Relaxed structures: MgS0.625Te0.375/MgS0.3125Se0.6875 on InP(001)

Each layer is strained to the substrate's lattice, and an alloy is one quasirandom cell.

A superlattice of the two layers (Mg48S26Se15Te7), relaxed in r2SCAN:
96
Lattice="8.3226 0 0 0 8.3226 0 0 0 35.3125" pbc="T T T"
Mg 0.001 0.033 0.774
Mg 0.014 4.127 0.8
Mg 4.152 4.217 0.929
Mg 4.16 8.265 0.901
S 2.034 0.021 2.17
S 6.288 0.021 2.164
S 2.036 4.141 2.248
S 6.289 4.14 2.225
Mg 1.916 6.277 3.508
Mg 6.408 6.273 3.499
Mg 2.067 2.038 3.621
Mg 6.256 2.041 3.613
S 4.164 1.992 4.986
S 8.321 2.008 5.002
S 8.321 6.324 5.035
Te 4.164 6.346 5.073
Mg 0 4.159 6.232
Mg 4.162 3.965 6.405
Mg -0.001 0.025 6.556
Mg 4.162 0.229 6.76
S 2.022 0.077 8.068
S 6.302 0.077 8.069
Te 2.025 4.096 8.081
Te 6.299 4.096 8.082
Mg 2.089 6.426 9.542
Mg 6.234 6.427 9.541
Mg 1.895 1.903 9.755
Mg 6.43 1.902 9.753
S 0 2.024 11.325
Te 4.163 2.036 11.323
Te -0.001 6.282 11.324
Te 4.163 6.27 11.349
Mg -0.001 0.18 12.947
Mg 8.318 3.967 12.857
Mg 4.167 4.136 13.095
Mg 4.163 0.009 13.164
S 2.005 4.083 14.338
S 2.009 0.068 14.395
S 6.316 0.067 14.4
S 6.319 4.082 14.36
Mg 1.883 6.225 15.599
Mg 6.444 6.232 15.618
Mg 2.061 2.088 15.837
Mg 6.263 2.075 15.858
Te 4.155 6.25 17.132
S 0.011 2.068 17.231
S 4.152 2.065 17.201
S 0.011 6.247 17.178
Mg 0.003 4.171 18.553
Mg 0.058 8.306 18.603
Mg 4.161 4.008 18.707
Mg 4.102 0.149 18.763
S 2.034 0.009 20.124
Se 6.287 0.005 20.14
Se 2.035 4.151 20.129
Se 6.289 4.152 20.132
Mg 1.982 2.017 21.564
Mg 6.336 2.085 21.644
Mg 2.073 6.303 21.575
Mg 6.249 6.234 21.656
Se 4.134 2.085 22.989
S 0.026 6.238 22.998
S 4.135 6.237 22.98
S 0.026 2.083 23.057
Mg 0.07 4.177 24.411
Mg 4.091 4.225 24.443
Mg 0.006 8.305 24.374
Mg 4.155 8.258 24.402
S 2.074 4.174 25.879
Se 6.249 4.173 25.876
Se 2.073 8.31 25.893
Se 6.249 8.311 25.883
Mg 2.082 2.146 27.323
Mg 2.075 6.176 27.34
Mg 6.241 2.077 27.394
Mg 6.245 6.245 27.41
Se 0.024 2.074 28.886
Se 4.137 2.074 28.886
Se 0.023 6.246 28.885
Se 4.136 6.246 28.885
Mg 0.003 4.168 30.386
Mg 4.157 4.163 30.391
Mg 0.076 8.312 30.428
Mg 4.085 8.318 30.436
Se 2.077 4.181 31.898
Se 6.245 4.183 31.89
S 2.076 8.302 31.899
Se 6.246 8.3 31.872
Mg 2.039 2.022 33.3
Mg 6.284 2.077 33.35
Mg 6.238 6.246 33.442
Mg 2.085 6.297 33.392
S 0.013 2.082 34.718
Se 4.148 2.083 34.785
S 0.013 6.241 34.775
S 4.149 6.24 34.796
